Relaxed surfaces of Pt2SbSn (Pmmn)

Miller indices refer to the conventional cell with roughly a = 4.2 Å, b = 5.5 Å, c = 7.2 Å. A slab's termination, or an adsorbate's site, needn't be the most stable one. Unless it was free, the lattice is the bulk crystal's, which may come from another functional.

A (001) slab (8 Pt, 4 Sb and 4 Sn atoms), relaxed in r2SCAN:
16
Lattice="4.1687 0 0 0 5.4986 0 0 0 27.3866" pbc="T T F"
Sb 1.042 1.375 7.265
Pt 3.126 2.751 8.414
Pt 3.126 5.496 8.414
Sn 1.042 4.124 9.45
Sn 3.126 1.375 10.724
Pt 1.042 2.755 11.893
Pt 1.042 5.493 11.893
Sb 3.126 4.124 13.097
Sb 1.042 1.375 14.289
Pt 3.126 0.005 15.493
Pt 3.126 2.744 15.493
Sn 1.042 4.124 16.663
Sn 3.126 1.375 17.937
Pt 1.042 0.002 18.973
Pt 1.042 2.747 18.973
Sb 3.126 4.124 20.122

A (001) slab with C added as an adsorbate (1 C, 16 Pt, 8 Sb and 8 Sn atoms), relaxed in r2SCAN with the first 24 atoms held:
33
Lattice="4.1687 5.4986 0 -4.1687 5.4986 0 0 0 27.3866" pbc="T T F"
Sb 1.042 1.375 6.015
Sb 1.042 6.873 6.015
Pt -1.042 2.751 7.164
Pt -1.042 5.496 7.164
Pt 3.126 5.496 7.164
Pt -1.042 8.25 7.164
Sn -3.126 4.124 8.2
Sn 1.042 4.124 8.2
Sn -1.042 1.375 9.474
Sn -1.042 6.873 9.474
Pt 1.042 2.755 10.643
Pt -3.126 5.493 10.643
Pt 1.042 5.493 10.643
Pt 1.042 8.253 10.643
Sb -1.042 4.124 11.847
Sb 3.126 4.124 11.847
Sb 1.042 1.375 13.039
Sb 1.042 6.873 13.039
Pt -1.042 2.744 14.243
Pt -1.042 5.504 14.243
Pt 3.126 5.504 14.243
Pt -1.042 8.243 14.243
Sn -3.126 4.124 15.413
Sn 1.042 4.124 15.413
Sn -1.042 6.777 16.606
Sn -1.042 1.504 16.726
Pt 1.242 2.803 17.84
Pt -3.107 5.546 17.775
Pt 1.023 5.546 17.775
Pt 0.843 8.302 17.84
C -1.042 8.541 18.415
Sb -1.042 4.019 18.801
Sb 3.126 4.967 19.341

A (001) slab (16 Pt, 8 Sb and 8 Sn atoms), relaxed in r2SCAN with the first 24 atoms held:
32
Lattice="4.1687 5.4986 0 -4.1687 5.4986 0 0 0 27.3866" pbc="T T F"
Sb 1.042 1.375 6.015
Sb 1.042 6.873 6.015
Pt -1.042 2.751 7.164
Pt -1.042 5.496 7.164
Pt 3.126 5.496 7.164
Pt -1.042 8.25 7.164
Sn -3.126 4.124 8.2
Sn 1.042 4.124 8.2
Sn -1.042 1.375 9.474
Sn -1.042 6.873 9.474
Pt 1.042 2.755 10.643
Pt -3.126 5.493 10.643
Pt 1.042 5.493 10.643
Pt 1.042 8.253 10.643
Sb -1.042 4.124 11.847
Sb 3.126 4.124 11.847
Sb 1.042 1.375 13.039
Sb 1.042 6.873 13.039
Pt -1.042 2.744 14.243
Pt -1.042 5.504 14.243
Pt 3.126 5.504 14.243
Pt -1.042 8.243 14.243
Sn -3.126 4.124 15.413
Sn 1.042 4.124 15.413
Sn -1.042 1.375 16.688
Sn -1.042 6.874 16.688
Pt 1.042 2.748 17.73
Pt -3.126 5.501 17.73
Pt 1.042 5.501 17.73
Pt 1.042 8.247 17.73
Sb -1.042 4.124 18.883
Sb 3.126 4.125 18.883

A (001) slab with CH3 added as an adsorbate (1 C, 3 H, 16 Pt, 8 Sb and 8 Sn atoms), relaxed in r2SCAN with the first 24 atoms held:
36
Lattice="4.1687 5.4986 0 -4.1687 5.4986 0 0 0 27.3866" pbc="T T F"
Sb 1.042 1.375 6.015
Sb 1.042 6.873 6.015
Pt -1.042 2.751 7.164
Pt -1.042 5.496 7.164
Pt 3.126 5.496 7.164
Pt -1.042 8.25 7.164
Sn -3.126 4.124 8.2
Sn 1.042 4.124 8.2
Sn -1.042 1.375 9.474
Sn -1.042 6.873 9.474
Pt 1.042 2.755 10.643
Pt -3.126 5.493 10.643
Pt 1.042 5.493 10.643
Pt 1.042 8.253 10.643
Sb -1.042 4.124 11.847
Sb 3.126 4.124 11.847
Sb 1.042 1.375 13.039
Sb 1.042 6.873 13.039
Pt -1.042 2.744 14.243
Pt -1.042 5.504 14.243
Pt 3.126 5.504 14.243
Pt -1.042 8.243 14.243
Sn -3.126 4.124 15.413
Sn 1.042 4.124 15.413
Sn -1.042 1.407 16.67
Sn -1.042 6.84 16.672
Pt 1.027 2.736 17.764
Pt -3.111 5.512 17.763
Pt 1.026 5.512 17.763
Pt 1.058 8.235 17.764
Sb -1.042 9.62 18.732
Sb -1.042 4.123 18.91
C -1.042 9.572 20.892
H 2.231 4.582 21.242
H -1.042 8.531 21.206
H -0.147 10.08 21.242

A (001) slab with CH3 added as an adsorbate (1 C, 3 H, 16 Pt, 8 Sb and 8 Sn atoms), relaxed in r2SCAN with the first 24 atoms held:
36
Lattice="4.1687 5.4986 0 -4.1687 5.4986 0 0 0 27.3866" pbc="T T F"
Sb 1.042 1.375 6.015
Sb 1.042 6.873 6.015
Pt -1.042 2.751 7.164
Pt -1.042 5.496 7.164
Pt 3.126 5.496 7.164
Pt -1.042 8.25 7.164
Sn -3.126 4.124 8.2
Sn 1.042 4.124 8.2
Sn -1.042 1.375 9.474
Sn -1.042 6.873 9.474
Pt 1.042 2.755 10.643
Pt -3.126 5.493 10.643
Pt 1.042 5.493 10.643
Pt 1.042 8.253 10.643
Sb -1.042 4.124 11.847
Sb 3.126 4.124 11.847
Sb 1.042 1.375 13.039
Sb 1.042 6.873 13.039
Pt -1.042 2.744 14.243
Pt -1.042 5.504 14.243
Pt 3.126 5.504 14.243
Pt -1.042 8.243 14.243
Sn -3.126 4.124 15.413
Sn 1.042 4.124 15.413
Sn -1.034 1.458 16.68
Sn -1.048 6.957 16.681
Pt 1.044 5.554 17.631
Pt -3.125 5.567 17.727
Pt 1.043 2.811 17.756
Pt 1.044 8.281 17.913
Sb -1.014 4.264 18.885
Sb 3.101 4.262 18.885
C 1.048 7.594 19.977
H 0.161 6.997 20.172
H 1.939 7.003 20.171
H 1.046 8.461 20.639
